Relaxed structures: I4/mmm In(101) on C2/m NbAs2(10-1)

6 cells of In(101) on 2 of NbAs2(10-1), with [11-1] along [010]; the film is strained by +2.6% and +1.7% in the plane and −3.6% along its normal. The learned potential PET-MAD placed the film on the substrate, for up to three pairs of terminations. DFT then relaxed up to 6 Å on each side of the interface, with the rest of the substrate held and the rest of the film rigid, and the same atoms of each slab alone.

The interface (As32In30Nb16), relaxed in r2SCAN+rVV10:
78
Lattice="3.4045 0 0 0 17.5212 0 0 0 40.32" pbc="T T F"
As 0.001 8.428 7.219
As 0.001 17.188 7.219
As 0 3.318 7.7
As 0 12.078 7.7
Nb 1.698 1.438 8.367
Nb 1.698 10.199 8.367
Nb 1.701 7.22 8.889
Nb 1.701 15.98 8.889
As 0.002 5.174 9.246
As 0.002 13.935 9.246
As 3.402 0.16 10.08
As 3.402 8.921 10.08
As 1.7 2.635 10.743
As 1.7 11.396 10.743
As 1.7 6.361 11.393
As 1.7 15.122 11.393
Nb 3.402 4.376 11.883
Nb 3.402 13.136 11.883
Nb 0 1.377 12.47
Nb 0 10.138 12.47
As 1.702 8.159 13.001
As 1.702 16.919 13.001
As 1.702 3.121 13.646
As 1.702 11.882 13.646
As 0 5.562 14.363
As 0 14.322 14.363
As 0 0.524 15.008
As 0 9.285 15.008
Nb 1.702 7.306 15.539
Nb 1.702 16.066 15.539
Nb 1.701 4.326 16.107
Nb 1.703 13.087 16.108
As 3.402 2.349 16.621
As 0.003 11.109 16.621
As 0.001 6.071 17.28
As 3.403 14.832 17.28
As 1.709 8.5 17.982
As 1.7 17.259 17.983
As 1.7 3.466 18.661
As 1.708 12.227 18.662
Nb 3.398 1.469 19.127
Nb 0.01 10.231 19.128
Nb 0.011 7.273 19.727
Nb 3.398 16.032 19.728
As 1.713 5.355 20.277
As 1.697 14.114 20.278
As 1.696 0.278 20.873
As 1.712 9.041 20.873
In 3.337 3.192 21.603
In 0.072 11.949 21.61
In 0.056 6.334 22.59
In 3.363 15.091 22.591
In 1.548 1.181 23.472
In 1.867 9.901 23.483
In 1.786 5.573 25.052
In 1.635 14.352 25.058
In 0.057 11.781 25.32
In 3.372 3.008 25.359
In 0.384 8.235 25.424
In 3.022 17.018 25.392
In 2.496 1.708 27.955
In 0.793 4.629 27.955
In 2.496 7.549 27.955
In 0.793 10.469 27.955
In 2.496 13.389 27.955
In 0.793 16.309 27.955
In 0.813 0.74 30.494
In 2.515 3.661 30.494
In 0.813 6.581 30.494
In 2.515 9.501 30.494
In 0.813 12.421 30.494
In 2.515 15.341 30.494
In 0.832 2.704 33.137
In 2.534 5.624 33.137
In 0.832 8.545 33.137
In 2.534 11.465 33.137
In 0.832 14.385 33.137
In 2.534 17.305 33.137

The strained slab of I4/mmm In(101) alone (In30), relaxed in r2SCAN+rVV10:
30
Lattice="3.4045 0 0 0 17.5212 0 0 0 24" pbc="T T F"
In 0.76 0.852 6.823
In 2.462 3.772 6.823
In 0.76 6.692 6.823
In 2.462 9.612 6.823
In 0.76 12.532 6.823
In 2.462 15.453 6.823
In 0.774 2.808 9.464
In 2.476 5.728 9.464
In 0.774 8.648 9.464
In 2.476 11.569 9.464
In 0.774 14.489 9.464
In 2.476 17.409 9.464
In 2.491 1.85 11.995
In 0.789 4.77 11.995
In 2.491 7.69 11.995
In 0.789 10.61 11.995
In 2.491 13.53 11.995
In 0.789 16.451 11.995
In 0.809 0.882 14.534
In 2.511 3.802 14.534
In 0.809 6.722 14.534
In 2.511 9.642 14.534
In 0.809 12.562 14.534
In 2.511 15.483 14.534
In 0.828 2.845 17.177
In 2.53 5.766 17.177
In 0.828 8.686 17.177
In 2.53 11.606 17.177
In 0.828 14.526 17.177
In 2.53 17.446 17.177
